Relaxed surfaces of ZnGa2TeSe3 (P1)

Miller indices refer to the conventional cell with roughly a = 5.6 Å, b = 5.6 Å, c = 6.9 Å, alpha = 65.8°, beta = 65.8°, gamma = 90.0°. A slab's termination, or an adsorbate's site, needn't be the most stable one. Unless it was free, the lattice is the bulk crystal's, which may come from another functional.

A (100) slab (6 Ga, 9 Se, 3 Te and 3 Zn atoms), relaxed in r2SCAN+rVV10 with the first 7 atoms held:
21
Lattice="5.6358 0 0 -2.7182 6.1935 0 0 0 28.2778" pbc="T T F"
Se 4.258 1.855 12.211
Ga 2.981 3.804 12.885
Se -1.185 5.668 13.375
Ga 0.149 1.35 14.033
Se 1.616 3.134 14.783
Zn 0.118 5.006 15.355
Te 4.222 0.923 16.066
Se 1.501 5.579 7.027
Se -1.287 3.105 8.179
Ga 3.166 1.048 8.254
Ga 2.885 4.929 8.863
Se 1.38 0.598 9.692
Zn -0.034 2.554 10.301
Te 1.407 4.605 10.954
Se -1.252 4.376 17.282
Ga 0.2 0.096 17.99
Se 1.559 2.067 18.333
Ga 0.173 3.896 19.254
Se 1.72 5.693 19.859
Zn 3.288 1.645 19.951
Te -1.13 3.349 21.348

A (100) slab (6 Ga, 9 Se, 3 Te and 3 Zn atoms), relaxed in r2SCAN+rVV10 with the first 9 atoms held:
21
Lattice="5.6358 0 0 -2.7182 6.1935 0 0 0 28.9323" pbc="T T F"
Se 1.513 0.624 11.64
Zn 0.015 2.497 12.211
Te 1.401 4.607 12.923
Se 4.258 1.855 14.149
Ga 2.981 3.804 14.823
Se -1.185 5.668 15.312
Ga 0.149 1.35 15.971
Se 1.616 3.134 16.721
Zn 0.118 5.006 17.293
Te 1.926 1.987 7.354
Zn 0.006 0.718 8.08
Se 1.428 5.516 9.11
Ga 2.801 1.345 9.724
Se -1.253 3.137 10.184
Ga 2.989 4.978 10.951
Te 4.254 0.899 18
Se -1.281 4.324 19.175
Ga 0.214 0.135 19.986
Ga 0.628 3.909 20.567
Se 1.651 1.856 20.755
Se 1.681 5.615 21.726

A (101) slab (6 Ga, 9 Se, 3 Te and 3 Zn atoms), relaxed in r2SCAN+rVV10 with the first 7 atoms held:
21
Lattice="5.6358 0 0 -2.8209 6.2761 0 0 0 28.0786" pbc="T T F"
Se 1.63 2.983 12.144
Zn 2.933 0.991 12.771
Se -1.281 5.322 13.389
Ga 0.246 3.55 14.049
Te 4.319 1.654 14.897
Ga -2.558 5.92 15.362
Se 1.713 3.99 15.934
Se 1.449 5.637 7.028
Zn 2.441 3.888 8.192
Se 1.436 1.69 8.365
Ga 0.237 6.214 8.916
Te -1.327 4.334 9.928
Ga 0.136 2.239 10.323
Se 4.414 0.352 10.953
Se 1.702 0.326 17.219
Zn 0.267 4.689 17.766
Se -1.048 2.646 18.339
Ga 0.372 0.804 19.16
Ga 2.874 3.065 19.853
Te 1.558 5.245 20.069
Se 1.779 1.375 21.002

A (010) slab (6 Ga, 9 Se, 3 Te and 3 Zn atoms), relaxed in r2SCAN+rVV10 with the first 7 atoms held:
21
Lattice="5.6684 0 0 -2.7952 6.2497 0 0 0 28.076" pbc="T T F"
Se -1.176 3.052 12.137
Zn 3.065 1.127 12.74
Te 1.867 5.353 13.223
Ga 0.261 3.483 14.049
Se 1.75 1.695 14.747
Ga -2.425 6.027 15.321
Se -1.134 4.071 15.939
Se -1.193 5.579 7.088
Te 4.559 1.72 8.155
Zn 3.3 3.975 8.295
Ga 0.1 6.106 8.937
Se 1.553 4.34 9.877
Ga 0.272 2.332 10.273
Se 1.586 0.434 10.944
Se 4.623 0.442 17.199
Zn 0.347 4.834 17.721
Te 1.858 2.71 18.2
Ga 0.317 0.789 19.165
Ga 3.677 3.198 19.879
Se -0.902 5.312 19.859
Se 4.717 1.494 21.058

A (011) slab (6 Ga, 9 Se, 3 Te and 3 Zn atoms), relaxed in r2SCAN+rVV10 with the first 7 atoms held:
21
Lattice="5.6684 0 0 -2.6932 6.2044 0 0 0 28.198" pbc="T T F"
Te 1.687 1.677 12.173
Ga 3.063 3.768 12.869
Se 1.619 5.646 13.389
Ga 0.081 1.239 14.17
Se -1.314 3.111 14.812
Zn 0.192 4.996 15.298
Se 1.57 0.746 16.025
Te -1.247 5.431 6.925
Ga 2.628 0.963 8.317
Se 1.492 3.051 8.257
Ga 3.008 4.81 9.011
Se 4.359 0.508 9.815
Zn 0.107 2.514 10.294
Se -1.242 4.422 10.919
Te 1.761 4.207 17.199
Ga 0.172 0.046 17.957
Se 4.492 1.995 18.376
Ga 0.267 3.774 19.337
Zn 2.687 1.574 19.92
Se -1.194 5.656 19.881
Se 1.595 3.223 21.155

A (1-10) slab (8 Ga, 12 Se, 4 Te and 4 Zn atoms), relaxed in r2SCAN+rVV10 with the first 14 atoms held:
28
Lattice="6.8463 0 0 2.1303 6.5428 0 0 0 28.2393" pbc="T T F"
Se 4.439 5.72 11.09
Zn 4.395 3.262 11.203
Ga 2.126 6.438 11.197
Te 6.895 2.486 11.375
Se 7.785 5.562 13.13
Ga 5.545 6.501 13.098
Se 3.221 2.38 13.19
Se 6.753 2.389 15.049
Ga 4.44 3.107 15.156
Zn 8.84 6.474 15.163
Te 4.493 5.698 15.335
Se 3.253 2.231 17.09
Ga 7.86 3.17 17.057
Se 7.666 5.591 17.15
Te 4.376 5.645 6.339
Se 6.87 2.502 7.117
Zn 0.322 0.096 7.636
Ga 4.715 3.525 7.597
Se 3.377 2.305 9.114
Ga 1.143 3.291 9.166
Se 7.75 5.713 9.182
Se 4.31 5.514 19.016
Ga 8.883 6.316 19.175
Te 6.824 2.37 19.297
Zn 4.292 3.068 19.256
Ga 3.641 0.12 20.55
Se 7.714 5.481 21.055
Se 3.159 2.253 21.185

A (1-10) slab (8 Ga, 12 Se, 4 Te and 4 Zn atoms), relaxed in r2SCAN+rVV10 with the first 14 atoms held:
28
Lattice="6.8463 0 0 2.1303 6.5428 0 0 0 28.2393" pbc="T T F"
Se 4.439 5.72 11.09
Zn 4.395 3.262 11.203
Ga 2.126 6.438 11.197
Te 6.895 2.486 11.375
Se 7.785 5.562 13.13
Ga 5.545 6.501 13.098
Se 3.221 2.38 13.19
Se 6.753 2.389 15.049
Ga 4.44 3.107 15.156
Zn 8.84 6.474 15.163
Te 4.493 5.698 15.335
Se 3.253 2.231 17.09
Ga 7.86 3.17 17.057
Se 7.666 5.591 17.15
Te 4.387 5.658 6.353
Se 6.872 2.51 7.119
Zn 0.333 0.106 7.648
Ga 4.755 3.579 7.67
Se 3.384 2.306 9.117
Ga 1.151 3.287 9.165
Se 7.754 5.711 9.185
Se 4.308 5.511 19.017
Ga 8.883 6.316 19.173
Te 6.824 2.37 19.301
Zn 4.29 3.066 19.251
Ga 3.639 0.115 20.548
Se 7.713 5.477 21.053
Se 3.157 2.249 21.181
